Relaxed structures: Pnnm OsAs2(010) on R-3c Al2O3(11-23)

5 cells of OsAs2(010) on 2 of Al2O3(11-23), with [102] along [3-2-1-1]; the film is strained by +4.1% and −5.0% in the plane and +0.7% along its normal. The learned potential PET-MAD placed the film on the substrate, for up to three pairs of terminations. DFT then relaxed up to 6 Å on each side of the interface, with the rest of the substrate held and the rest of the film rigid, and the same atoms of each slab alone.

The interface (64 Al, 80 As, 96 O and 40 Os atoms), relaxed in r2SCAN+rVV10:
280
Lattice="-2.9097 7.9246 0 -10.229 0 0 0 0 56" pbc="T T F"
Al -5.813 0.337 7.475
Al -0.699 0.337 7.475
O -7.489 0.616 7.485
O -2.375 0.616 7.485
O -6.798 3.357 7.645
O -1.683 3.357 7.645
O -11.247 5.739 7.67
O -6.132 5.739 7.67
O -9.153 3.881 7.756
O -4.039 3.881 7.756
Al -7.748 4.957 7.829
Al -2.634 4.957 7.829
O -8.63 6.601 7.902
O -3.515 6.601 7.902
O -9.819 1.463 7.982
O -4.705 1.463 7.982
Al -8.183 2.3 7.97
Al -3.068 2.3 7.97
Al -10.634 4.222 8.66
Al -5.519 4.222 8.66
Al -10.568 6.993 8.683
Al -5.453 6.993 8.683
O -7.453 4.918 9.653
O -2.339 4.918 9.653
Al -9.975 1.388 9.843
Al -4.86 1.388 9.843
O -8.221 2.165 9.812
O -3.106 2.165 9.812
O -11.852 7.645 9.791
O -6.737 7.645 9.791
O -6.328 0.231 9.916
O -1.214 0.231 9.916
O -9.946 5.72 9.957
O -4.831 5.72 9.957
Al -8.204 6.515 10.036
Al -3.09 6.515 10.036
O -10.776 3.009 10.13
O -5.661 3.009 10.13
Al -7.439 3.528 10.798
Al -2.324 3.528 10.798
Al -7.76 0.737 11.027
Al -2.645 0.737 11.027
O -9.59 1.24 11.692
O -4.476 1.24 11.692
O -8.905 4.016 11.85
O -3.791 4.016 11.85
O -8.23 6.443 11.85
O -3.115 6.443 11.85
Al -10.02 5.634 11.85
Al -4.905 5.634 11.85
O -7.023 2.07 12.084
O -1.909 2.07 12.084
Al -10.348 2.879 12.083
Al -5.233 2.879 12.083
O -11.462 4.497 12.084
O -6.348 4.497 12.084
O -10.787 7.27 12.253
O -5.673 7.27 12.253
Al -12.577 7.768 12.89
Al -7.463 7.768 12.89
Al -7.79 5.013 13.123
Al -2.676 5.013 13.123
O -9.58 5.512 13.761
O -4.466 5.512 13.761
O -5.995 0.361 13.93
O -0.881 0.361 13.93
Al -7.11 1.978 13.931
Al -1.996 1.978 13.931
O -10.435 2.788 13.93
O -5.32 2.788 13.93
O -8.553 0.841 14.164
O -3.438 0.841 14.164
O -12.138 6.339 14.164
O -7.023 6.339 14.164
Al -10.348 7.148 14.163
Al -5.233 7.148 14.163
O -7.878 3.615 14.333
O -2.763 3.615 14.333
Al -9.668 4.113 14.971
Al -4.553 4.113 14.971
Al -9.995 1.358 15.204
Al -4.881 1.358 15.204
O -6.671 1.856 15.842
O -1.556 1.856 15.842
O -11.11 4.63 16.011
O -5.995 4.63 16.011
Al -12.225 6.247 16.012
Al -7.11 6.247 16.012
O -10.435 7.057 16.011
O -5.32 7.057 16.011
O -9.228 2.683 16.245
O -4.114 2.683 16.245
Al -7.438 3.492 16.244
Al -2.323 3.492 16.244
O -8.553 5.11 16.245
O -3.438 5.11 16.245
O -12.992 7.884 16.414
O -7.878 7.884 16.414
Al -6.758 0.457 17.052
Al -1.643 0.457 17.052
Al -9.995 5.627 17.284
Al -4.881 5.627 17.284
O -11.785 6.125 17.922
O -6.671 6.125 17.922
O -8.2 0.974 18.091
O -3.086 0.974 18.091
Al -9.315 2.592 18.092
Al -4.201 2.592 18.092
O -7.525 3.401 18.091
O -2.411 3.401 18.091
O -10.753 1.453 18.334
O -5.639 1.451 18.341
O -9.211 6.959 18.332
O -4.104 6.951 18.317
Al -12.546 7.767 18.342
Al -7.426 7.771 18.366
O -10.066 4.227 18.493
O -4.97 4.226 18.48
Al -11.877 4.725 19.141
Al -6.781 4.731 19.128
Al -7.104 1.95 19.377
Al -1.981 1.956 19.375
O -3.761 2.475 20.023
O -8.857 2.461 20.071
Al -4.168 6.851 20.148
O -8.198 5.268 20.181
O -3.103 5.26 20.153
Al -9.286 6.876 20.164
O -12.633 7.687 20.207
Al -4.543 4.113 20.327
O -7.514 7.696 20.275
O -11.426 3.284 20.376
O -6.336 3.29 20.364
Al -9.644 4.11 20.392
O -5.638 5.746 20.387
O -10.729 5.758 20.366
O -2.058 0.536 20.557
O -7.158 0.582 20.61
Al -9 1.111 21.37
Al -3.9 1.25 21.404
Al -7.044 6.239 21.477
Al -12.061 6.323 21.473
O -4.683 3.988 22.133
Al -6.307 3.197 22.186
Al -1.207 3.184 22.238
O -9.79 4.041 22.188
O -3.729 6.752 22.158
Al -1.609 0.493 22.345
O -5.399 1.565 22.322
O -8.798 6.676 22.251
O -10.433 1.562 22.356
Al -6.745 0.368 22.487
O -2.614 2.022 22.541
O -2 4.84 22.542
O -11.34 7.605 22.498
O -7.109 4.788 22.649
O -6.208 7.528 22.62
O -7.743 2.129 22.759
Al -3.677 5.119 22.873
Al -8.803 5.072 23.171
As -6.286 7.167 24.539
As -8.546 2.258 24.554
As -6.083 0.557 25.009
As -11.264 3.644 25.001
As -3.776 5.306 25.22
Os -9.039 4.456 25.704
Os -3.881 1.27 25.902
Os -11.721 5.888 25.945
Os -4.254 7.589 25.947
Os -6.546 2.811 25.956
As -9.589 6.766 26.626
As -9.407 0.305 26.66
As -1.723 2.02 26.697
As -4.396 3.546 26.745
As -7.054 5.038 26.788
As -4.213 0.431 28.076
As -6.843 1.99 28.127
As -9.472 3.595 28.066
As -12.077 5.168 28.126
As -4.488 6.783 28.152
Os -9.003 1.268 28.914
Os -6.645 6.017 28.938
Os -9.252 7.582 28.944
Os -1.364 2.835 28.965
Os -4.019 4.439 28.969
As -0.904 0.534 29.814
As -3.524 2.115 29.789
As -6.158 3.698 29.806
As -8.806 5.265 29.783
As -11.405 6.874 29.79
As -6.015 0.518 31.225
As -8.643 2.103 31.225
As -11.271 3.688 31.225
As -3.669 5.273 31.225
As -6.297 6.858 31.225
Os -3.872 1.259 32.069
Os -6.5 2.843 32.069
Os -9.127 4.428 32.069
Os -11.755 6.013 32.069
Os -4.154 7.598 32.069
As -9.333 0.423 32.903
As -1.732 2.008 32.903
As -4.36 3.593 32.903
As -6.987 5.178 32.903
As -9.615 6.763 32.903
As -4.22 0.42 34.349
As -6.848 2.005 34.349
As -9.476 3.59 34.349
As -12.104 5.175 34.349
As -4.502 6.76 34.349
Os -8.987 1.257 35.184
Os -1.386 2.842 35.184
Os -4.013 4.427 35.184
Os -6.641 6.012 35.184
Os -9.269 7.597 35.184
As -0.898 0.513 36.027
As -3.526 2.098 36.027
As -6.153 3.683 36.027
As -8.781 5.267 36.027
As -11.409 6.852 36.027
As -6.015 0.518 37.463
As -8.643 2.103 37.463
As -11.271 3.688 37.463
As -3.669 5.273 37.463
As -6.297 6.858 37.463
Os -3.872 1.259 38.306
Os -6.5 2.843 38.306
Os -9.127 4.428 38.306
Os -11.755 6.013 38.306
Os -4.154 7.598 38.306
As -9.333 0.423 39.141
As -1.732 2.008 39.141
As -4.36 3.593 39.141
As -6.987 5.178 39.141
As -9.615 6.763 39.141
As -4.22 0.42 40.586
As -6.848 2.005 40.586
As -9.476 3.59 40.586
As -12.104 5.175 40.586
As -4.502 6.76 40.586
Os -8.987 1.257 41.421
Os -1.386 2.842 41.421
Os -4.013 4.427 41.421
Os -6.641 6.012 41.421
Os -9.269 7.597 41.421
As -0.898 0.513 42.265
As -3.526 2.098 42.265
As -6.153 3.683 42.265
As -8.781 5.267 42.265
As -11.409 6.852 42.265
As -6.013 0.544 43.683
As -8.641 2.129 43.683
As -11.268 3.714 43.683
As -3.667 5.299 43.683
As -6.295 6.884 43.683
Os -3.875 1.256 44.535
Os -6.502 2.841 44.535
Os -9.13 4.426 44.535
Os -11.758 6.011 44.535
Os -4.157 7.596 44.535
As -9.321 0.428 45.342
As -1.719 2.013 45.342
As -4.347 3.598 45.342
As -6.975 5.183 45.342
As -9.603 6.768 45.342
As -4.245 0.42 46.845
As -6.873 2.004 46.845
As -9.501 3.589 46.845
As -1.9 5.174 46.845
As -4.527 6.759 46.845
Os -9.04 1.183 47.521
Os -1.439 2.768 47.521
Os -4.067 4.353 47.521
Os -6.694 5.938 47.521
Os -9.322 7.523 47.521
As -0.957 0.559 48.575
As -3.584 2.143 48.575
As -6.212 3.728 48.575
As -8.84 5.313 48.575
As -11.467 6.898 48.575

The strained slab of Pnnm OsAs2(010) alone (80 As and 40 Os atoms), relaxed in r2SCAN+rVV10:
120
Lattice="-2.9097 7.9246 0 -10.229 0 0 0 0 38.4" pbc="T T F"
As -6.028 0.63 7.358
As -8.656 2.215 7.358
As -11.284 3.8 7.358
As -3.683 5.385 7.358
As -6.31 6.969 7.358
Os -3.863 1.263 8.415
Os -6.491 2.848 8.415
Os -9.119 4.433 8.415
Os -11.746 6.018 8.415
Os -4.145 7.603 8.415
As -9.299 0.507 9.1
As -1.698 2.092 9.1
As -4.325 3.677 9.1
As -6.953 5.262 9.1
As -9.581 6.847 9.1
As -4.171 0.503 10.585
As -6.799 2.088 10.585
As -9.427 3.673 10.585
As -12.054 5.258 10.584
As -4.453 6.843 10.585
Os -8.95 1.343 11.411
Os -1.349 2.928 11.411
Os -3.977 4.513 11.411
Os -6.605 6.097 11.411
Os -9.232 7.682 11.411
As -0.872 0.62 12.252
As -3.499 2.205 12.252
As -6.127 3.79 12.252
As -8.755 5.374 12.252
As -11.383 6.959 12.252
As -5.981 0.601 13.681
As -8.609 2.186 13.681
As -11.237 3.771 13.681
As -3.636 5.356 13.681
As -6.263 6.941 13.681
Os -3.838 1.341 14.525
Os -6.466 2.926 14.525
Os -9.094 4.511 14.525
Os -11.721 6.096 14.525
Os -4.12 7.681 14.525
As -9.299 0.506 15.359
As -1.698 2.091 15.359
As -4.326 3.675 15.359
As -6.954 5.26 15.359
As -9.581 6.845 15.359
As -4.187 0.503 16.805
As -6.814 2.088 16.805
As -9.442 3.673 16.805
As -12.07 5.258 16.805
As -4.468 6.843 16.805
Os -8.953 1.34 17.64
Os -1.352 2.925 17.64
Os -3.979 4.51 17.64
Os -6.607 6.094 17.64
Os -9.235 7.679 17.64
As -0.864 0.595 18.483
As -3.492 2.18 18.483
As -6.12 3.765 18.483
As -8.747 5.35 18.483
As -11.375 6.935 18.483
As -5.981 0.601 19.919
As -8.609 2.186 19.919
As -11.237 3.771 19.919
As -3.636 5.356 19.919
As -6.263 6.941 19.919
Os -3.838 1.341 20.762
Os -6.466 2.926 20.762
Os -9.094 4.511 20.762
Os -11.721 6.096 20.762
Os -4.12 7.681 20.762
As -9.299 0.506 21.597
As -1.698 2.091 21.597
As -4.326 3.675 21.597
As -6.954 5.26 21.597
As -9.581 6.845 21.597
As -4.187 0.503 23.042
As -6.814 2.088 23.042
As -9.442 3.673 23.042
As -12.07 5.258 23.042
As -4.468 6.843 23.042
Os -8.953 1.34 23.877
Os -1.352 2.925 23.877
Os -3.979 4.51 23.877
Os -6.607 6.094 23.877
Os -9.235 7.679 23.877
As -0.864 0.595 24.721
As -3.492 2.18 24.721
As -6.12 3.765 24.721
As -8.747 5.35 24.721
As -11.375 6.935 24.721
As -5.979 0.627 26.139
As -8.607 2.212 26.139
As -11.235 3.797 26.139
As -3.633 5.382 26.139
As -6.261 6.967 26.139
Os -3.841 1.339 26.991
Os -6.469 2.924 26.991
Os -9.096 4.509 26.991
Os -11.724 6.093 26.991
Os -4.123 7.678 26.991
As -9.287 0.511 27.798
As -1.686 2.096 27.798
As -4.313 3.68 27.798
As -6.941 5.265 27.798
As -9.569 6.85 27.798
As -4.212 0.502 29.301
As -6.839 2.087 29.301
As -9.467 3.672 29.301
As -12.095 5.257 29.301
As -4.494 6.842 29.301
Os -9.006 1.266 29.977
Os -1.405 2.851 29.977
Os -4.033 4.436 29.977
Os -6.661 6.021 29.977
Os -9.288 7.606 29.977
As -0.923 0.641 31.03
As -3.55 2.226 31.03
As -6.178 3.811 31.03
As -8.806 5.396 31.03
As -11.434 6.981 31.03
